Relaxed structures from a DFT study of these cases:
- trichloro(cyclopentadienyl)hafnium adsorbed on a full inhibitor layer of (dimethylamino)trimethylsilane (bound by SiMe3(NMe2) → SiC5H14N* + ½ H2; 2.0 per nm²) on bare W(110)
- the reaction [C5H14NSi]* + HfCpCl3 → Cl* + [C5H14NSi]Hf(C5H5)Cl2* (HfCpCl3 = trichloro(cyclopentadienyl)hafnium) at a full inhibitor layer of (dimethylamino)trimethylsilane (bound by SiMe3(NMe2) → SiC5H14N* + ½ H2; 2.0 per nm²) on bare W(110)
- the reaction HfCpCl3 → C5H4Cl3Hf* + H* (by C-H scission; HfCpCl3 = trichloro(cyclopentadienyl)hafnium) at a full inhibitor layer of (dimethylamino)trimethylsilane (bound by SiMe3(NMe2) → SiC5H14N* + ½ H2; 2.0 per nm²) on bare W(110)
- the reaction HfCpCl3 → Hf(C5H5)Cl2* + Cl* (HfCpCl3 = trichloro(cyclopentadienyl)hafnium) at a full inhibitor layer of (dimethylamino)trimethylsilane (bound by SiMe3(NMe2) → SiC5H14N* + ½ H2; 2.0 per nm²) on bare W(110)
- trichloro(cyclopentadienyl)hafnium adsorbed on a full inhibitor layer of (dimethylamino)trimethylsilane (bound by SiMe3(NMe2) → SiC5H14N* + ½ H2; 2.0 per nm²), less one molecule per cell, on bare W(110)
- the reaction HfCpCl3 → Hf(C5H5)Cl2* + Cl* (HfCpCl3 = trichloro(cyclopentadienyl)hafnium) at a full inhibitor layer of (dimethylamino)trimethylsilane (bound by SiMe3(NMe2) → SiC5H14N* + ½ H2; 2.0 per nm²), less one molecule per cell, on bare W(110)

They can include metastable forms and reference structures, such as a clean host or a free molecule. Learned potentials proposed many of the starting structures, and made any amorphous part.

A slab (C20Cl3H47HfN3Si3W84), relaxed in r2SCAN+rVV10 with the first 42 atoms held:
161
Lattice="12.9382 0 0 -5.9863 11.47 0 0 0 30" pbc="T T F"
W 3.862 0.273 6
W 11.586 0.819 6
W 6.373 1.365 6
W 1.159 1.912 6
W 8.883 2.458 6
W 3.669 3.004 6
W -1.545 3.55 6
W 6.179 4.096 6
W 0.965 4.643 6
W 8.69 5.189 6
W 3.476 5.735 6
W -1.738 6.281 6
W 5.986 6.827 6
W 0.772 7.374 6
W 8.497 7.92 6
W 3.283 8.466 6
W -1.931 9.012 6
W 5.793 9.558 6
W 0.579 10.104 6
W -4.635 10.651 6
W 3.09 11.197 6
W 0 0 8.235
W 7.724 0.546 8.235
W 2.51 1.092 8.235
W 10.235 1.639 8.235
W 5.021 2.185 8.235
W -0.193 2.731 8.235
W 7.531 3.277 8.235
W 2.317 3.823 8.235
W 10.042 4.37 8.235
W 4.828 4.916 8.235
W -0.386 5.462 8.235
W 7.338 6.008 8.235
W 2.124 6.554 8.235
W -3.09 7.101 8.235
W 4.635 7.647 8.235
W -0.579 8.193 8.235
W 7.145 8.739 8.235
W 1.931 9.285 8.235
W -3.283 9.832 8.235
W 4.441 10.378 8.235
W -0.772 10.924 8.235
W 5.806 9.547 10.442
W 3.867 0.268 10.476
W 11.585 0.823 10.466
W 6.367 1.377 10.464
W 1.168 1.917 10.476
W 8.881 2.459 10.484
W 3.67 2.984 10.467
W -1.541 3.554 10.466
W 6.183 4.114 10.471
W 0.957 4.641 10.471
W 8.684 5.183 10.489
W 3.474 5.727 10.459
W -1.744 6.266 10.482
W 5.983 6.831 10.468
W 0.774 7.385 10.482
W 8.491 7.907 10.477
W 3.281 8.472 10.477
W -1.931 9.015 10.47
W 0.582 10.109 10.489
W -4.622 10.669 10.478
W 3.071 11.185 10.471
W 0.027 0.031 12.608
W 10.27 1.651 12.608
W 5.056 2.175 12.601
W 2.3 3.868 12.618
W 4.79 4.924 12.603
W 2.13 6.586 12.618
W -3.106 7.081 12.623
W 4.601 7.671 12.601
W -0.586 8.181 12.628
W 7.135 8.77 12.603
W -3.272 9.821 12.619
W 4.441 10.358 12.612
W -0.746 10.915 12.626
W 7.762 0.507 12.668
W -0.189 2.707 12.669
W 7.548 3.258 12.659
W 9.984 4.376 12.729
W -0.4 5.46 12.654
W 7.303 6.06 12.739
W 2.508 1.09 12.771
W 1.893 9.232 12.816
C 9.405 0.28 14.297
C 0.737 3.663 14.473
H 4.223 10.91 14.493
C 8.905 3.761 14.64
H 1.803 4.106 14.568
H 7.87 3.269 14.696
H 9.966 1.136 14.757
H 0.183 4.49 14.969
H 4.575 1.693 15.125
H 5.069 5.854 15.133
N 7.169 6.088 15.143
N 2.49 1.347 15.155
H 9.499 3.011 15.18
H -2.757 7.198 15.204
N 1.988 9.328 15.206
H 12.364 0.258 15.312
H 6.213 7.961 15.318
H 7.981 8.043 15.322
H 3.609 3.15 15.364
H 5.97 4.345 15.378
H 2.789 7.388 15.429
H 4 8.675 15.401
H -0.125 9.513 15.435
H 5.929 0.27 15.542
H 0.505 7.868 15.502
H -4.262 10.858 15.468
H -2.502 10.99 15.53
C 3.683 2.094 15.624
C 5.946 5.407 15.628
Si 0.981 2.235 15.675
Si 8.648 5.228 15.74
C 7.124 7.469 15.677
Si 2.336 11.059 15.67
C 2.549 0.013 15.811
C 3.008 8.406 15.768
C 0.699 8.902 15.804
H -1.961 5.867 16.007
C -2.893 6.438 15.983
C -0.383 1.024 16.07
C 6.768 0.46 16.208
H 6.943 1.54 16.204
H 11.629 1.593 16.196
H 3.816 1.982 16.708
H 5.832 5.528 16.714
H 7.112 7.467 16.777
H 2.517 0.113 16.905
H -3.013 6.967 16.935
H 2.999 8.441 16.866
H 0.742 8.968 16.901
H -0.165 0.531 17.024
H 4.41 10.627 17.035
H -0.239 6.602 17.132
H 6.506 0.152 17.226
C 3.419 11.053 17.205
H 2.064 3.836 17.3
C 1.347 3.015 17.353
H 9.546 0.623 17.52
H 7.511 3.825 17.504
C 8.296 4.584 17.481
H 0.414 3.425 17.753
H 9.207 4.107 17.857
H 2.95 10.527 18.039
H 1.715 2.286 18.081
H 8.025 5.374 18.188
C -0.07 6.302 18.153
H 2.079 6.777 18.469
Cl -1.849 9.144 18.463
H -2.089 5.613 18.799
C 1.149 6.393 18.859
C -1.048 5.776 19.036
Hf -0.426 7.994 19.922
C 0.929 5.928 20.179
Cl 1.423 9.409 20.163
C -0.427 5.536 20.285
H 1.661 5.9 20.972
H -0.909 5.161 21.173
Cl -1.52 8.1 21.98

A slab (C15H42N3Si3W84), relaxed in r2SCAN+rVV10 with the first 42 atoms held:
147
Lattice="12.9382 0 0 -5.9863 11.47 0 0 0 25" pbc="T T F"
W 3.862 0.273 6
W 11.586 0.819 6
W 6.373 1.365 6
W 1.159 1.912 6
W 8.883 2.458 6
W 3.669 3.004 6
W -1.545 3.55 6
W 6.179 4.096 6
W 0.965 4.643 6
W 8.69 5.189 6
W 3.476 5.735 6
W -1.738 6.281 6
W 5.986 6.827 6
W 0.772 7.374 6
W 8.497 7.92 6
W 3.283 8.466 6
W -1.931 9.012 6
W 5.793 9.558 6
W 0.579 10.104 6
W -4.635 10.651 6
W 3.09 11.197 6
W 0 0 8.235
W 7.724 0.546 8.235
W 2.51 1.092 8.235
W 10.235 1.639 8.235
W 5.021 2.185 8.235
W -0.193 2.731 8.235
W 7.531 3.277 8.235
W 2.317 3.823 8.235
W 10.042 4.37 8.235
W 4.828 4.916 8.235
W -0.386 5.462 8.235
W 7.338 6.008 8.235
W 2.124 6.554 8.235
W -3.09 7.101 8.235
W 4.635 7.647 8.235
W -0.579 8.193 8.235
W 7.145 8.739 8.235
W 1.931 9.285 8.235
W -3.283 9.832 8.235
W 4.441 10.378 8.235
W -0.772 10.924 8.235
W 5.805 9.547 10.444
W 3.865 0.269 10.478
W 11.582 0.821 10.466
W 6.366 1.377 10.467
W 1.168 1.917 10.476
W 8.882 2.459 10.488
W 3.671 2.984 10.465
W -1.54 3.554 10.468
W 6.186 4.115 10.472
W 0.956 4.643 10.468
W 8.686 5.183 10.49
W 3.475 5.727 10.459
W -1.744 6.268 10.481
W 5.985 6.831 10.469
W 0.773 7.386 10.482
W 8.49 7.907 10.477
W 3.282 8.471 10.476
W -1.932 9.017 10.469
W 0.581 10.11 10.489
W -4.623 10.669 10.479
W 3.07 11.184 10.472
W 0.024 0.028 12.609
W 10.263 1.646 12.613
W 5.056 2.175 12.599
W 2.304 3.869 12.609
W 4.793 4.925 12.604
W 2.135 6.588 12.614
W -3.103 7.084 12.621
W 4.602 7.67 12.603
W -0.588 8.181 12.626
W 7.134 8.771 12.607
W -3.275 9.826 12.619
W 4.44 10.357 12.616
W -0.751 10.918 12.629
W 7.76 0.504 12.67
W -0.198 2.706 12.658
W 7.551 3.259 12.663
W 9.986 4.377 12.733
W -0.398 5.456 12.66
W 7.309 6.06 12.742
W 2.497 1.098 12.778
W 1.89 9.231 12.816
C 9.393 0.263 14.311
C 0.707 3.736 14.424
H 1.781 4.165 14.531
H 4.214 10.896 14.504
C 8.932 3.768 14.648
H 7.889 3.293 14.705
H 9.945 1.116 14.782
H 0.156 4.576 14.91
H 5.1 5.852 15.146
N 7.201 6.091 15.146
N 2.437 1.404 15.17
H 4.53 1.683 15.184
H 9.517 3.011 15.187
H -2.691 7.19 15.238
N 1.963 9.292 15.208
H 3.608 3.176 15.35
H 6.237 7.963 15.308
H 8.005 8.049 15.32
H 12.291 0.371 15.369
H 6.004 4.346 15.386
H 2.793 7.362 15.406
H 3.984 8.667 15.414
H -0.154 9.431 15.405
H 5.889 0.221 15.511
H 0.507 7.801 15.533
H -4.368 10.94 15.495
C 3.642 2.128 15.647
C 5.98 5.407 15.637
H -2.607 11.029 15.573
Si 0.936 2.33 15.657
C 7.148 7.474 15.673
Si 2.3 11.026 15.659
C 2.454 0.077 15.84
Si 8.684 5.237 15.755
C 2.993 8.377 15.766
C 0.675 8.847 15.804
C -2.865 6.455 16.032
C -0.448 1.158 16.1
H 6.894 1.512 16.137
H -1.928 5.898 16.136
C 6.726 0.432 16.174
H 11.575 1.749 16.202
H 3.741 2.05 16.737
H 5.871 5.528 16.723
H 7.13 7.477 16.773
H 2.413 0.192 16.934
H 2.969 8.384 16.862
H 0.702 8.934 16.9
H -3.043 7.001 16.966
H -0.24 0.7 17.073
H 4.349 10.603 17.072
H 6.461 0.155 17.2
H 2.05 3.979 17.209
C 3.354 11.026 17.22
C 1.31 3.181 17.299
H 9.47 0.596 17.537
H 7.567 3.79 17.495
C 8.308 4.592 17.49
H 0.381 3.635 17.659
H 9.233 4.185 17.911
H 2.87 10.496 18.045
H 1.648 2.486 18.074
H 7.967 5.376 18.172

A slab (C20Cl3H47HfN3Si3W84), relaxed in r2SCAN+rVV10 with the first 42 atoms held:
161
Lattice="12.9382 0 0 -5.9863 11.47 0 0 0 30" pbc="T T F"
W 3.862 0.273 6
W 11.586 0.819 6
W 6.373 1.365 6
W 1.159 1.912 6
W 8.883 2.458 6
W 3.669 3.004 6
W -1.545 3.55 6
W 6.179 4.096 6
W 0.965 4.643 6
W 8.69 5.189 6
W 3.476 5.735 6
W -1.738 6.281 6
W 5.986 6.827 6
W 0.772 7.374 6
W 8.497 7.92 6
W 3.283 8.466 6
W -1.931 9.012 6
W 5.793 9.558 6
W 0.579 10.104 6
W -4.635 10.651 6
W 3.09 11.197 6
W 0 0 8.235
W 7.724 0.546 8.235
W 2.51 1.092 8.235
W 10.235 1.639 8.235
W 5.021 2.185 8.235
W -0.193 2.731 8.235
W 7.531 3.277 8.235
W 2.317 3.823 8.235
W 10.042 4.37 8.235
W 4.828 4.916 8.235
W -0.386 5.462 8.235
W 7.338 6.008 8.235
W 2.124 6.554 8.235
W -3.09 7.101 8.235
W 4.635 7.647 8.235
W -0.579 8.193 8.235
W 7.145 8.739 8.235
W 1.931 9.285 8.235
W -3.283 9.832 8.235
W 4.441 10.378 8.235
W -0.772 10.924 8.235
W -1.545 3.548 10.445
W 5.803 9.546 10.446
W 3.876 0.269 10.472
W 11.595 0.825 10.47
W 6.372 1.382 10.465
W 1.17 1.916 10.478
W 8.885 2.462 10.483
W 3.667 2.989 10.478
W 6.18 4.114 10.478
W 0.961 4.638 10.484
W 8.677 5.183 10.476
W 3.47 5.724 10.478
W -1.751 6.272 10.471
W 5.972 6.828 10.469
W 0.777 7.382 10.492
W 8.486 7.904 10.472
W 3.274 8.465 10.49
W -1.934 9.019 10.46
W 0.59 10.108 10.492
W -4.622 10.668 10.473
W 3.083 11.196 10.471
W 0.039 0.023 12.608
W 10.308 1.672 12.599
W 5.083 2.176 12.613
W 4.779 4.914 12.621
W -0.482 5.412 12.586
W -3.135 7.088 12.604
W 4.57 7.674 12.619
W -0.579 8.222 12.643
W 7.121 8.771 12.596
W -3.27 9.803 12.605
W 4.428 10.358 12.619
W -0.713 10.905 12.61
W 7.787 0.538 12.676
W 2.558 1.047 12.735
W -0.149 2.714 12.717
W 7.56 3.272 12.667
W 2.299 3.82 12.658
W 9.991 4.389 12.72
W 7.288 6.058 12.727
W 2.116 6.592 12.676
W 1.904 9.305 12.783
C 9.49 0.346 14.296
H 4.264 10.929 14.485
H 10.146 1.211 14.644
C 0.901 3.279 14.647
Cl 0.281 6.593 14.578
H 7.897 3.374 14.724
H 1.926 3.775 14.733
C 8.936 3.845 14.656
H 6.573 11.27 15.004
N 2.645 0.976 15.12
H 4.719 1.311 15.126
H 5.102 5.819 15.096
N 7.188 6.146 15.096
H -2.714 7.304 15.051
H 9.53 3.099 15.198
H 0.293 4.027 15.169
H 7.897 8.145 15.215
H -4.087 10.463 15.238
H 6.13 7.966 15.265
H -2.322 10.602 15.269
H 3.755 2.766 15.446
H 6.064 4.358 15.401
N 1.777 9.743 15.421
H -0.135 10.608 15.45
C 3.828 1.696 15.642
C 5.996 5.427 15.603
C 7.078 7.533 15.605
H 2.104 7.664 15.601
H -0.145 8.853 15.577
C -3.254 11.056 15.622
H 6.652 1.518 15.67
Si 1.131 1.777 15.709
Si 8.689 5.348 15.717
C -0.212 0.49 15.847
H 3.557 8.645 15.769
Si 2.537 11.34 15.81
C -2.893 6.618 15.895
C 0.38 9.753 15.891
H 11.78 1.009 16.016
C 2.488 8.605 15.982
H -1.952 6.091 16.067
C 7.32 1.142 16.443
H 3.946 1.529 16.721
H 5.869 5.592 16.678
H 7.096 7.553 16.705
H -3.265 11.031 16.722
H 6.936 11.338 16.728
H 7.92 1.981 16.805
Cl 2.991 5.436 16.778
H -3.104 7.238 16.774
H 0.338 9.835 16.989
H 4.53 10.38 17.044
H 2.366 8.662 17.146
H 6.737 0.768 17.288
C 3.688 11.039 17.265
C 1.384 2.263 17.513
C 8.373 4.821 17.5
H -0.592 7.651 17.476
H 10.085 0.523 17.605
H 2.098 3.075 17.649
H 7.596 4.062 17.597
H -0.015 5.083 17.803
H 0.42 2.595 17.914
H 9.299 4.403 17.909
H 1.698 1.411 18.124
H 8.098 5.666 18.138
H 3.141 10.608 18.111
C -0.102 7.23 18.34
Hf 2.395 7.011 18.447
C 0.186 5.867 18.518
C 0.403 7.958 19.454
Cl 4.34 7.525 19.642
H 0.284 9.016 19.629
C 0.896 5.713 19.741
H 1.229 4.779 20.166
C 0.999 7.013 20.342
H 1.466 7.238 21.288

A slab (C20Cl3H47HfN3Si3W84), relaxed in r2SCAN+rVV10 with the first 42 atoms held:
161
Lattice="12.9382 0 0 -5.9863 11.47 0 0 0 30" pbc="T T F"
W 3.862 0.273 6
W 11.586 0.819 6
W 6.373 1.365 6
W 1.159 1.912 6
W 8.883 2.458 6
W 3.669 3.004 6
W -1.545 3.55 6
W 6.179 4.096 6
W 0.965 4.643 6
W 8.69 5.189 6
W 3.476 5.735 6
W -1.738 6.281 6
W 5.986 6.827 6
W 0.772 7.374 6
W 8.497 7.92 6
W 3.283 8.466 6
W -1.931 9.012 6
W 5.793 9.558 6
W 0.579 10.104 6
W -4.635 10.651 6
W 3.09 11.197 6
W 0 0 8.235
W 7.724 0.546 8.235
W 2.51 1.092 8.235
W 10.235 1.639 8.235
W 5.021 2.185 8.235
W -0.193 2.731 8.235
W 7.531 3.277 8.235
W 2.317 3.823 8.235
W 10.042 4.37 8.235
W 4.828 4.916 8.235
W -0.386 5.462 8.235
W 7.338 6.008 8.235
W 2.124 6.554 8.235
W -3.09 7.101 8.235
W 4.635 7.647 8.235
W -0.579 8.193 8.235
W 7.145 8.739 8.235
W 1.931 9.285 8.235
W -3.283 9.832 8.235
W 4.441 10.378 8.235
W -0.772 10.924 8.235
W -1.545 3.548 10.447
W 5.804 9.545 10.446
W 3.874 0.268 10.472
W 11.594 0.825 10.469
W 6.372 1.379 10.466
W 1.169 1.917 10.477
W 8.884 2.461 10.481
W 3.668 2.986 10.476
W 6.18 4.112 10.474
W 0.962 4.64 10.482
W 8.677 5.183 10.479
W 3.472 5.725 10.471
W -1.751 6.272 10.471
W 5.975 6.829 10.469
W 0.78 7.389 10.494
W 8.487 7.903 10.474
W 3.275 8.467 10.492
W -1.933 9.019 10.461
W 0.59 10.109 10.495
W -4.621 10.667 10.472
W 3.08 11.191 10.477
W 0.041 0.025 12.601
W 10.307 1.67 12.599
W 5.077 2.177 12.61
W 2.302 3.825 12.649
W 4.778 4.917 12.613
W -0.483 5.411 12.58
W -3.136 7.083 12.613
W 4.574 7.673 12.618
W -0.575 8.228 12.639
W 7.121 8.772 12.599
W -3.269 9.805 12.606
W 4.439 10.356 12.621
W -0.716 10.904 12.615
W 7.785 0.534 12.675
W 2.547 1.044 12.743
W -0.148 2.712 12.717
W 7.555 3.271 12.662
W 9.987 4.384 12.719
W 7.28 6.058 12.731
W 2.127 6.597 12.665
W 1.911 9.309 12.839
C 9.504 0.338 14.284
Cl 0.337 6.609 14.539
H 4.298 10.94 14.48
C 0.927 3.338 14.626
C 8.907 3.825 14.644
H 10.14 1.203 14.659
H 7.868 3.355 14.714
H 1.936 3.88 14.695
H -2.738 7.281 15.002
N 2.645 1.002 15.118
H 4.734 1.209 15.056
H 0.296 4.077 15.133
H 5.06 5.83 15.142
N 7.155 6.13 15.117
H 12.528 0.007 15.223
H 9.498 3.078 15.188
H 7.892 8.118 15.231
H 6.124 7.966 15.303
H -4.189 10.535 15.312
H -2.417 10.577 15.298
H 3.87 2.726 15.372
H 6.013 4.354 15.407
N 1.859 9.641 15.352
H -0.109 10.416 15.469
H 6.608 1.41 15.623
C 3.885 1.658 15.593
C 5.958 5.42 15.632
C 7.069 7.518 15.63
Si 8.671 5.328 15.706
H 2.282 7.594 15.719
H 3.692 8.64 15.705
H -0.009 8.675 15.728
C -3.316 11.09 15.658
Si 1.204 1.901 15.759
C -2.904 6.591 15.848
Si 2.539 11.279 15.778
C 0.487 9.621 15.921
C -0.2 0.71 16.039
H -1.958 6.063 15.992
C 2.651 8.572 16.02
H 11.829 1.297 16.193
C 7.286 1.054 16.396
H 4.032 1.5 16.668
H 7.872 1.909 16.746
H 5.855 5.563 16.715
H -3.076 7.224 16.724
H 7.107 7.538 16.729
H -3.292 11.096 16.756
H -0.021 0.129 16.949
H 0.518 9.769 17.013
H 4.57 10.442 17.027
H 0.308 6.027 17.119
H 2.585 8.657 17.112
H 6.719 0.675 17.249
C 3.699 11.064 17.236
H 10.047 0.581 17.536
C 1.623 2.544 17.476
H 2.376 3.336 17.462
C 8.388 4.772 17.486
H 7.56 4.068 17.59
H 9.289 4.257 17.836
H 0.718 2.973 17.918
H 3.172 10.643 18.096
H 1.969 1.757 18.152
H 8.209 5.61 18.166
C 0.24 6.024 18.197
H -1.934 5.671 18.597
Cl -2.239 9.05 18.74
H 2.359 6.323 18.827
C -0.93 5.78 18.98
C 1.334 6.119 19.102
Hf -0.241 8.022 19.432
Cl 1.444 9.515 20.103
C -0.562 5.815 20.358
C 0.847 5.997 20.413
H -1.213 5.645 21.2
H 1.431 6.095 21.316

A slab (C15H42N3Si3W84), relaxed in r2SCAN+rVV10 with the first 42 atoms held:
147
Lattice="12.9382 0 0 -5.9863 11.47 0 0 0 25" pbc="T T F"
W 3.862 0.273 6
W 11.586 0.819 6
W 6.373 1.365 6
W 1.159 1.912 6
W 8.883 2.458 6
W 3.669 3.004 6
W -1.545 3.55 6
W 6.179 4.096 6
W 0.965 4.643 6
W 8.69 5.189 6
W 3.476 5.735 6
W -1.738 6.281 6
W 5.986 6.827 6
W 0.772 7.374 6
W 8.497 7.92 6
W 3.283 8.466 6
W -1.931 9.012 6
W 5.793 9.558 6
W 0.579 10.104 6
W -4.635 10.651 6
W 3.09 11.197 6
W 0 0 8.235
W 7.724 0.546 8.235
W 2.51 1.092 8.235
W 10.235 1.639 8.235
W 5.021 2.185 8.235
W -0.193 2.731 8.235
W 7.531 3.277 8.235
W 2.317 3.823 8.235
W 10.042 4.37 8.235
W 4.828 4.916 8.235
W -0.386 5.462 8.235
W 7.338 6.008 8.235
W 2.124 6.554 8.235
W -3.09 7.101 8.235
W 4.635 7.647 8.235
W -0.579 8.193 8.235
W 7.145 8.739 8.235
W 1.931 9.285 8.235
W -3.283 9.832 8.235
W 4.441 10.378 8.235
W -0.772 10.924 8.235
W 5.806 9.547 10.444
W 3.866 0.269 10.478
W 11.583 0.821 10.466
W 6.366 1.377 10.467
W 1.169 1.916 10.476
W 8.881 2.459 10.488
W 3.672 2.984 10.465
W -1.54 3.554 10.466
W 6.185 4.115 10.472
W 0.956 4.643 10.469
W 8.686 5.183 10.489
W 3.475 5.728 10.459
W -1.744 6.268 10.481
W 5.985 6.831 10.468
W 0.772 7.385 10.483
W 8.491 7.907 10.477
W 3.282 8.472 10.476
W -1.931 9.016 10.469
W 0.582 10.109 10.488
W -4.622 10.669 10.478
W 3.071 11.184 10.472
W 0.023 0.029 12.607
W 10.265 1.647 12.612
W 5.057 2.174 12.6
W 2.305 3.869 12.608
W 4.792 4.926 12.604
W 2.137 6.59 12.615
W -3.102 7.083 12.62
W 4.602 7.671 12.602
W -0.586 8.183 12.625
W 7.134 8.772 12.607
W -3.276 9.825 12.618
W 4.438 10.357 12.617
W -0.751 10.917 12.629
W 7.758 0.506 12.67
W -0.198 2.706 12.657
W 7.55 3.259 12.663
W 9.988 4.378 12.733
W -0.396 5.45 12.664
W 7.308 6.06 12.74
W 2.497 1.099 12.777
W 1.891 9.233 12.815
C 9.392 0.269 14.308
C 0.706 3.737 14.421
H 1.785 4.158 14.53
H 4.214 10.904 14.504
C 8.93 3.781 14.649
H 7.887 3.306 14.706
H 9.943 1.129 14.773
H 0.163 4.583 14.907
H 5.094 5.86 15.147
N 7.194 6.1 15.143
N 2.432 1.407 15.171
H 4.522 1.694 15.185
H 9.515 3.027 15.19
H -2.713 7.217 15.229
N 1.96 9.307 15.216
H 6.221 7.967 15.303
H 7.989 8.064 15.306
H 12.291 0.365 15.363
H 3.595 3.181 15.359
H 6 4.354 15.384
H 2.787 7.378 15.427
H 3.98 8.68 15.431
H -0.156 9.464 15.415
H 5.902 0.267 15.502
H 0.493 7.827 15.531
H -4.373 10.943 15.495
C 5.975 5.415 15.635
H -2.612 11.03 15.559
C 3.633 2.133 15.652
Si 0.929 2.329 15.654
C 7.136 7.485 15.665
Si 2.303 11.04 15.664
C 2.452 0.078 15.837
Si 8.68 5.252 15.752
C 2.987 8.393 15.781
C 0.669 8.87 15.809
C -2.875 6.478 16.023
C -0.452 1.153 16.095
H -1.932 5.931 16.119
C 6.734 0.455 16.177
H 6.918 1.533 16.165
H 11.568 1.739 16.195
H 3.734 2.051 16.742
H 5.868 5.535 16.721
H 7.123 7.491 16.766
H 2.418 0.187 16.931
H 2.96 8.407 16.877
H 0.697 8.949 16.906
H -3.052 7.023 16.957
H -0.244 0.695 17.067
H 4.355 10.618 17.065
H 6.458 0.162 17.195
H 2.041 3.973 17.213
C 3.361 11.044 17.219
C 1.297 3.178 17.299
H 9.482 0.613 17.535
H 7.564 3.811 17.498
C 8.308 4.61 17.489
H 0.369 3.636 17.654
H 9.233 4.199 17.906
H 2.883 10.515 18.048
H 1.628 2.48 18.073
H 7.973 5.395 18.173

A slab (C20Cl3H47HfN3Si3W84, net moment 1 μB), relaxed in r2SCAN+rVV10 with the first 42 atoms held:
161
Lattice="12.9382 0 0 -5.9863 11.47 0 0 0 30" pbc="T T F"
W 3.862 0.273 6
W 11.586 0.819 6
W 6.373 1.365 6
W 1.159 1.912 6
W 8.883 2.458 6
W 3.669 3.004 6
W -1.545 3.55 6
W 6.179 4.096 6
W 0.965 4.643 6
W 8.69 5.189 6
W 3.476 5.735 6
W -1.738 6.281 6
W 5.986 6.827 6
W 0.772 7.374 6
W 8.497 7.92 6
W 3.283 8.466 6
W -1.931 9.012 6
W 5.793 9.558 6
W 0.579 10.104 6
W -4.635 10.651 6
W 3.09 11.197 6
W 0 0 8.235
W 7.724 0.546 8.235
W 2.51 1.092 8.235
W 10.235 1.639 8.235
W 5.021 2.185 8.235
W -0.193 2.731 8.235
W 7.531 3.277 8.235
W 2.317 3.823 8.235
W 10.042 4.37 8.235
W 4.828 4.916 8.235
W -0.386 5.462 8.235
W 7.338 6.008 8.235
W 2.124 6.554 8.235
W -3.09 7.101 8.235
W 4.635 7.647 8.235
W -0.579 8.193 8.235
W 7.145 8.739 8.235
W 1.931 9.285 8.235
W -3.283 9.832 8.235
W 4.441 10.378 8.235
W -0.772 10.924 8.235
W -1.545 3.548 10.448
W 5.803 9.545 10.445
W 3.874 0.268 10.472
W 11.594 0.826 10.469
W 6.372 1.38 10.465
W 1.169 1.917 10.477
W 8.884 2.461 10.481
W 3.668 2.986 10.476
W 6.18 4.113 10.475
W 0.962 4.64 10.482
W 8.677 5.183 10.479
W 3.472 5.725 10.472
W -1.751 6.272 10.472
W 5.975 6.829 10.47
W 0.779 7.388 10.494
W 8.487 7.903 10.474
W 3.275 8.467 10.492
W -1.933 9.019 10.461
W 0.59 10.109 10.496
W -4.622 10.667 10.472
W 3.08 11.192 10.476
W 0.04 0.025 12.6
W 10.308 1.67 12.599
W 5.077 2.177 12.609
W 4.777 4.916 12.614
W -0.483 5.413 12.582
W -3.137 7.083 12.61
W 4.574 7.673 12.619
W -0.577 8.228 12.64
W 7.121 8.773 12.599
W -3.269 9.803 12.606
W 4.439 10.356 12.622
W -0.715 10.904 12.615
W 7.785 0.533 12.676
W 2.547 1.043 12.742
W -0.148 2.713 12.718
W 7.555 3.271 12.662
W 2.301 3.824 12.65
W 9.986 4.386 12.721
W 7.281 6.059 12.732
W 2.127 6.597 12.665
W 1.911 9.308 12.83
C 9.505 0.338 14.286
Cl 0.336 6.613 14.546
H 4.296 10.938 14.482
C 0.928 3.337 14.628
C 8.907 3.824 14.646
H 10.144 1.204 14.656
H 7.868 3.351 14.713
H 1.937 3.879 14.696
H -2.74 7.277 15.033
N 2.641 0.995 15.123
H 4.729 1.187 15.069
H 0.295 4.077 15.133
H 5.061 5.84 15.15
N 7.155 6.131 15.126
H 12.516 0.011 15.233
H 9.498 3.075 15.188
H 7.902 8.115 15.244
H 6.135 7.973 15.302
H -4.206 10.533 15.314
H -2.434 10.563 15.292
H 3.875 2.711 15.373
H 6.007 4.359 15.408
N 1.862 9.646 15.38
H -0.119 10.385 15.493
H 6.606 1.418 15.609
C 3.882 1.644 15.6
C 5.957 5.425 15.638
C 7.074 7.52 15.637
Si 8.668 5.323 15.71
H 2.299 7.602 15.733
H 3.704 8.654 15.705
C -3.328 11.082 15.659
Si 1.201 1.898 15.757
H 0.02 8.654 15.795
Si 2.537 11.289 15.779
C -2.901 6.578 15.871
C -0.208 0.716 16.045
H -1.957 6.041 15.997
C 2.667 8.581 16.033
C 0.499 9.616 15.959
H 11.825 1.31 16.196
C 7.28 1.067 16.386
H 4.023 1.492 16.677
H 7.865 1.924 16.733
H 5.856 5.563 16.722
H 7.103 7.539 16.737
H -3.068 7.196 16.759
H -3.301 11.085 16.757
H -0.033 0.139 16.959
H 0.536 9.8 17.046
H 4.567 10.469 17.042
H 0.293 6 17.089
H 2.618 8.664 17.127
H 6.709 0.695 17.241
C 3.692 11.089 17.245
H 10.035 0.609 17.541
C 1.625 2.535 17.479
H 2.377 3.326 17.465
C 8.378 4.76 17.49
H 7.549 4.056 17.589
H 9.277 4.241 17.84
H 0.719 2.959 17.925
H 1.973 1.744 18.15
H 3.164 10.669 18.105
H 8.197 5.595 18.173
C 0.247 5.972 18.168
H -1.92 5.635 18.588
H 2.372 6.286 18.759
Cl -2.191 9.039 18.768
C -0.912 5.745 18.96
C 1.352 6.086 19.051
Hf -0.189 8.005 19.417
Cl 1.489 9.484 20.125
C -0.527 5.776 20.329
C 0.88 5.966 20.372
H -1.174 5.627 21.179
H 1.476 6.062 21.267
